Relaxed structures: Pm-3n Nb3Au(110) on P-6m2 WC(10-10)

2 cells of Nb3Au(110) on 9 of WC(10-10), with [1-1-1] along [1-210]; the film is strained by +0.0% and −3.3% in the plane and +2.4% along its normal. The learned potential PET-MAD placed the film on the substrate, for up to three pairs of terminations. DFT then relaxed up to 6 Å on each side of the interface, with the rest of the substrate held and the rest of the film rigid, and the same atoms of each slab alone.

The interface (16 Au, 45 C, 48 Nb and 45 W atoms), relaxed in r2SCAN+rVV10:
154
Lattice="0 8.7147 0 -8.4986 -2.9049 0 0 0 40.32" pbc="T T F"
W -5.668 0 7.157
W -2.835 0 7.157
W -0.002 0 7.157
W -5.668 2.904 7.157
W -2.835 2.904 7.157
W -0.002 2.905 7.157
W -5.668 5.809 7.157
W -2.835 5.809 7.157
W -0.002 5.809 7.157
C -7.086 -1.453 7.883
C -4.253 -1.453 7.883
C -7.086 1.452 7.883
C -4.253 1.452 7.883
C -1.42 1.452 7.883
C -7.086 4.357 7.883
C -4.253 4.357 7.883
C -1.42 4.357 7.883
C -1.42 7.262 7.883
W -5.667 -1.452 9.588
W -5.667 1.452 9.588
W -2.834 1.452 9.588
W -0.002 1.452 9.588
W -5.667 4.357 9.588
W -2.834 4.357 9.588
W -0.002 4.357 9.588
W -2.834 7.262 9.588
W -0.002 7.262 9.588
C -7.087 0 10.444
C -4.254 0 10.444
C -1.421 0 10.444
C -7.087 2.905 10.444
C -4.254 2.905 10.444
C -1.421 2.905 10.444
C -7.087 5.81 10.444
C -4.254 5.81 10.444
C -1.421 5.81 10.444
W -5.666 0 12.118
W -2.833 0 12.118
W 0 0 12.118
W -5.666 2.905 12.118
W -2.833 2.905 12.118
W 0 2.905 12.118
W -5.666 5.81 12.118
W -2.833 5.81 12.118
W 0 5.81 12.118
C -7.082 -1.452 12.956
C -4.249 -1.452 12.956
C -7.082 1.452 12.956
C -4.249 1.452 12.956
C -1.416 1.452 12.956
C -7.082 4.357 12.956
C -4.249 4.357 12.956
C -1.416 4.357 12.956
C -1.416 7.262 12.956
W -5.666 -1.452 14.645
W -5.668 1.436 14.604
W -2.826 1.449 14.634
W 0 1.454 14.648
W -5.663 4.374 14.604
W -2.826 4.364 14.641
W -0.007 4.351 14.641
W -2.833 7.26 14.648
W -0.007 7.265 14.634
C -7.116 2.899 15.406
C -4.216 2.911 15.406
C -7.085 0.003 15.493
C -4.253 -0.001 15.471
C -1.416 0 15.496
C -1.409 2.905 15.505
C -7.079 5.811 15.471
C -4.246 5.806 15.493
C -1.424 5.809 15.505
W -5.666 2.905 16.949
W -8.482 -2.892 17.16
W -8.492 0.005 17.219
W -5.673 0.012 17.16
W -2.849 -0.013 17.16
W -2.829 2.912 17.166
W -5.658 5.797 17.161
W -2.839 5.804 17.219
W -0.004 5.803 17.166
C -4.318 1.521 17.837
C -7.014 4.289 17.837
C -4.284 -1.461 17.879
C -7.048 -1.444 17.879
C -1.482 1.445 18.009
C -7.069 1.506 18.003
C -4.263 4.303 18.003
C -1.351 7.269 18.008
C -1.417 4.357 18.185
Nb -5.665 2.907 19.461
Nb -1.417 0 19.727
Nb -3.35 1.513 19.696
Nb -7.984 4.296 19.696
Nb -8.336 1.369 19.822
Nb -2.996 4.442 19.822
Nb -7.328 -1.36 19.893
Nb -4.003 7.173 19.893
Au -5.68 0.626 21.107
Au -5.653 5.186 21.107
Au -1.317 2.289 21.341
Au -1.519 6.426 21.34
Nb -7.28 2.82 22.098
Nb -4.052 2.991 22.097
Nb -3.074 -0.031 22.218
Nb -8.259 5.842 22.217
Nb -5.668 -1.451 23.039
Nb -7.713 0.046 23.053
Nb -1.419 4.357 23.133
Nb -3.623 5.764 23.055
Nb -1.94 1.433 24.04
Nb -5.146 1.474 23.958
Nb -6.189 4.339 23.959
Nb -0.896 7.282 24.037
Au -7.793 -2.179 24.936
Au -3.543 -0.726 24.934
Au -7.792 2.178 24.934
Au -3.543 3.631 24.936
Nb -6.169 0.013 25.907
Nb -0.917 2.896 25.909
Nb -5.166 5.801 25.909
Nb -1.92 5.823 25.907
Nb -1.423 0 26.794
Nb -3.545 1.455 26.846
Nb -5.672 2.905 26.794
Nb -7.794 4.36 26.846
Nb -7.292 -1.462 27.728
Nb -8.292 1.463 27.732
Nb -3.043 4.348 27.728
Nb -4.043 7.273 27.732
Au -5.669 0.716 28.684
Au -1.415 2.186 28.683
Au -5.665 5.09 28.683
Au -1.419 6.526 28.684
Nb -3.007 0.026 29.68
Nb -7.256 2.931 29.68
Nb -4.076 2.883 29.677
Nb -8.326 5.788 29.677
Nb -7.793 -0.001 30.534
Nb -3.543 5.809 30.534
Nb -5.666 -1.453 30.572
Nb -1.417 4.357 30.572
Nb -5.162 1.399 31.468
Nb -1.922 1.502 31.477
Nb -6.171 4.407 31.477
Nb -0.913 7.209 31.468
Au -7.849 -2.217 32.435
Au -3.48 -0.693 32.436
Au -7.729 2.212 32.436
Au -3.6 3.592 32.435
Nb -6.199 -0.093 33.125
Nb -0.88 2.994 33.126
Nb -1.949 5.717 33.125
Nb -5.129 5.899 33.126

The strained slab of Pm-3n Nb3Au(110) alone (16 Au and 48 Nb atoms), relaxed in r2SCAN+rVV10:
64
Lattice="0 8.7147 0 -8.4986 -2.9049 0 0 0 26.88" pbc="T T F"
Nb -3.547 1.456 6.567
Nb -7.796 4.361 6.567
Nb -1.423 0.002 6.78
Nb -5.672 2.907 6.78
Nb -7.395 -1.406 7.397
Nb -8.2 1.412 7.399
Nb -3.145 4.404 7.397
Nb -3.95 7.222 7.399
Au -5.62 0.593 8.171
Au -1.475 2.317 8.171
Au -5.724 5.222 8.171
Au -1.371 6.403 8.171
Nb -2.997 -0.03 9.215
Nb -7.246 2.875 9.215
Nb -4.098 2.942 9.216
Nb -8.347 5.847 9.216
Nb -7.797 0.003 10.049
Nb -3.547 5.813 10.049
Nb -5.673 -1.45 10.244
Nb -1.424 4.36 10.244
Nb -5.168 1.419 11.027
Nb -1.928 1.492 11.028
Nb -6.177 4.397 11.028
Nb -0.919 7.229 11.027
Au -7.798 -2.176 12.015
Au -3.548 -0.724 12.013
Au -7.797 2.181 12.013
Au -3.548 3.634 12.015
Nb -6.174 0.016 12.986
Nb -0.922 2.899 12.988
Nb -5.171 5.804 12.988
Nb -1.925 5.826 12.986
Nb -1.428 0.002 13.873
Nb -3.55 1.458 13.925
Nb -5.677 2.907 13.873
Nb -7.799 4.363 13.925
Nb -7.297 -1.459 14.807
Nb -8.297 1.466 14.811
Nb -3.048 4.351 14.807
Nb -4.048 7.276 14.811
Au -5.674 0.719 15.763
Au -1.42 2.188 15.762
Au -5.67 5.093 15.762
Au -1.424 6.529 15.763
Nb -3.012 0.029 16.759
Nb -7.261 2.934 16.759
Nb -4.081 2.886 16.756
Nb -8.331 5.791 16.756
Nb -7.798 0.002 17.613
Nb -3.548 5.811 17.613
Nb -5.671 -1.45 17.651
Nb -1.422 4.36 17.651
Nb -5.167 1.402 18.547
Nb -0.918 7.212 18.547
Nb -1.927 1.505 18.556
Nb -6.176 4.41 18.556
Au -7.854 -2.215 19.514
Au -3.485 -0.691 19.515
Au -7.734 2.214 19.515
Au -3.605 3.595 19.514
Nb -6.204 -0.09 20.204
Nb -0.885 2.997 20.204
Nb -1.954 5.72 20.204
Nb -5.134 5.902 20.204

The interface (16 Au, 45 C, 48 Nb and 45 W atoms), relaxed in r2SCAN+rVV10:
154
Lattice="0 8.7147 0 -8.4986 -2.9049 0 0 0 40.32" pbc="T T F"
W -5.668 0 6.813
W -2.835 0 6.813
W -0.002 0 6.813
W -5.668 2.904 6.813
W -2.835 2.904 6.813
W -0.002 2.905 6.813
W -5.668 5.809 6.813
W -2.835 5.809 6.813
W -0.002 5.809 6.813
C -7.086 -1.453 7.539
C -4.253 -1.453 7.539
C -7.086 1.452 7.539
C -4.253 1.452 7.539
C -1.42 1.452 7.539
C -7.086 4.357 7.539
C -4.253 4.357 7.539
C -1.42 4.357 7.539
C -1.42 7.262 7.539
W -5.667 -1.452 9.244
W -5.667 1.452 9.244
W -2.834 1.452 9.244
W -0.002 1.452 9.244
W -5.667 4.357 9.244
W -2.834 4.357 9.244
W -0.002 4.357 9.244
W -2.834 7.262 9.244
W -0.002 7.262 9.244
C -7.087 0 10.1
C -4.254 0 10.1
C -1.421 0 10.1
C -7.087 2.905 10.1
C -4.254 2.905 10.1
C -1.421 2.905 10.1
C -7.087 5.81 10.1
C -4.254 5.81 10.1
C -1.421 5.81 10.1
W -5.666 0 11.774
W -2.833 0 11.774
W 0 0 11.774
W -5.666 2.905 11.774
W -2.833 2.905 11.774
W 0 2.905 11.774
W -5.666 5.81 11.774
W -2.833 5.81 11.774
W 0 5.81 11.774
C -7.082 -1.452 12.612
C -4.249 -1.452 12.612
C -7.082 1.452 12.612
C -4.249 1.452 12.612
C -1.416 1.452 12.612
C -7.082 4.357 12.612
C -4.249 4.357 12.612
C -1.416 4.357 12.612
C -1.416 7.262 12.612
W -8.496 -1.456 14.294
W -5.671 -1.452 14.296
W -5.667 1.449 14.294
W -2.833 1.447 14.279
W -8.496 1.453 14.296
W -8.496 4.356 14.291
W -5.663 4.356 14.293
W -2.829 4.359 14.287
W -2.834 7.26 14.286
C -7.09 0.001 15.141
C -4.262 0.003 15.126
C -1.416 -0.011 15.115
C -7.076 2.904 15.135
C -4.243 2.894 15.118
C -1.403 2.902 15.111
C -7.081 5.811 15.135
C -4.251 5.808 15.116
C -1.414 5.816 15.128
W -8.492 0.003 16.814
W -5.692 0.007 16.83
W -2.846 -0.005 16.773
W -8.476 2.917 16.804
W -5.65 2.892 16.809
W -2.799 2.885 16.754
W -5.674 5.813 16.789
W -2.838 5.817 16.791
W -0.008 8.709 16.819
C -1.43 1.396 17.523
C -4.237 4.308 17.51
C -1.415 4.397 17.538
C -4.273 -1.426 17.573
C -7.092 -1.422 17.711
C -7.078 1.448 17.722
C -4.235 1.439 17.729
C -7.062 4.364 17.716
C -1.419 7.271 17.707
Au -4.401 5.775 19.246
Nb -4.047 2.993 19.33
Au -1.323 3.03 19.328
Nb -4.354 -0.127 19.398
Nb -1.641 0.066 19.352
Nb -6.841 2.876 19.429
Nb -7.249 5.834 19.433
Nb -1.093 5.816 19.382
Nb -7.038 0.033 19.608
Nb -2.809 6.054 21.224
Nb -1.083 1.61 21.532
Nb -4.524 1.745 21.514
Nb -5.54 4.521 21.498
Nb -0.064 7.46 21.517
Au -6.965 -1.903 22.279
Au -7.154 2.249 22.277
Au -2.836 -0.326 22.356
Au -2.726 3.7 22.397
Nb -5.45 0.181 23.285
Nb -0.121 3.055 23.385
Nb -4.404 5.991 23.397
Nb -1.132 6.048 23.418
Nb -0.653 0.22 24.216
Nb -4.942 3.056 24.192
Nb -7.026 4.547 24.249
Nb -2.781 1.649 24.405
Nb -6.527 -1.271 25.166
Nb -7.527 1.654 25.17
Nb -2.277 4.539 25.166
Nb -3.277 7.464 25.17
Au -4.902 0.917 26.141
Au -0.652 2.369 26.139
Au -4.902 5.274 26.139
Au -0.653 6.727 26.141
Nb -2.276 0.182 27.114
Nb -6.525 3.087 27.114
Nb -3.279 3.109 27.112
Nb -7.528 6.014 27.112
Nb -7.031 0.191 27.999
Nb -2.782 6 27.999
Nb -4.904 -1.259 28.051
Nb -0.654 4.551 28.051
Nb -4.423 1.621 28.955
Nb -1.136 1.674 28.985
Nb -5.385 4.579 28.985
Nb -0.174 7.431 28.955
Au -7.021 -1.981 29.857
Au -2.805 -0.569 29.861
Au -7.055 2.336 29.861
Au -2.771 3.829 29.857
Nb -5.482 0.127 30.88
Nb -1.232 5.937 30.88
Nb -0.127 3.104 31.036
Nb -4.377 6.008 31.036
Nb -0.649 0.19 31.666
Nb -2.783 1.637 31.667
Nb -4.899 3.095 31.666
Nb -7.032 4.542 31.667
Nb -6.601 -1.37 32.633
Nb -2.351 4.44 32.633
Nb -7.462 1.734 32.666
Nb -3.212 7.544 32.666
Au -4.929 0.867 33.499
Au -0.68 6.676 33.499

The strained slab of Pm-3n Nb3Au(110) alone (16 Au and 48 Nb atoms), relaxed in r2SCAN+rVV10:
64
Lattice="0 8.7147 0 -8.4986 -2.9049 0 0 0 28" pbc="T T F"
Au -0.666 2.284 6.657
Au -4.921 5.179 6.674
Nb -3.182 3.163 7.525
Nb -7.446 6.078 7.525
Nb -2.331 0.036 7.573
Nb -6.578 2.937 7.575
Nb -7.011 0.166 8.446
Nb -2.763 5.977 8.446
Nb -4.89 -1.29 8.452
Nb -0.642 4.52 8.452
Nb -4.355 1.634 9.139
Nb -0.102 7.442 9.138
Nb -1.194 1.58 9.334
Nb -5.448 4.482 9.34
Au -7.045 -2.045 10.283
Au -2.744 -0.533 10.284
Au -6.997 2.367 10.287
Au -2.798 3.766 10.282
Nb -5.399 0.166 11.107
Nb -1.151 5.978 11.107
Nb -0.117 3.091 11.19
Nb -4.363 5.999 11.188
Nb -0.643 0.166 12.117
Nb -4.894 3.069 12.118
Nb -2.762 1.618 12.163
Nb -7.012 4.523 12.165
Nb -6.519 -1.297 13.02
Nb -7.519 1.628 13.024
Nb -2.27 4.512 13.02
Nb -3.27 7.437 13.024
Au -4.895 0.891 13.995
Au -0.645 2.343 13.993
Au -4.894 5.247 13.993
Au -0.646 6.7 13.995
Nb -2.268 0.156 14.968
Nb -6.518 3.06 14.968
Nb -3.272 3.083 14.966
Nb -7.521 5.987 14.966
Nb -4.896 -1.285 15.905
Nb -7.024 0.164 15.853
Nb -0.647 4.524 15.905
Nb -2.775 5.974 15.853
Nb -4.416 1.594 16.81
Nb -1.128 1.648 16.84
Nb -5.378 4.553 16.84
Nb -0.167 7.404 16.81
Au -7.013 -2.008 17.711
Au -2.798 -0.596 17.716
Au -7.047 2.309 17.716
Au -2.764 3.802 17.711
Nb -5.474 0.1 18.734
Nb -1.225 5.91 18.734
Nb -0.12 3.077 18.89
Nb -4.369 5.982 18.89
Nb -0.642 0.163 19.521
Nb -2.775 1.611 19.522
Nb -4.891 3.068 19.521
Nb -7.024 4.516 19.522
Nb -6.593 -1.397 20.487
Nb -7.454 1.708 20.52
Nb -2.344 4.413 20.487
Nb -3.205 7.517 20.52
Au -4.922 0.84 21.353
Au -0.673 6.65 21.353
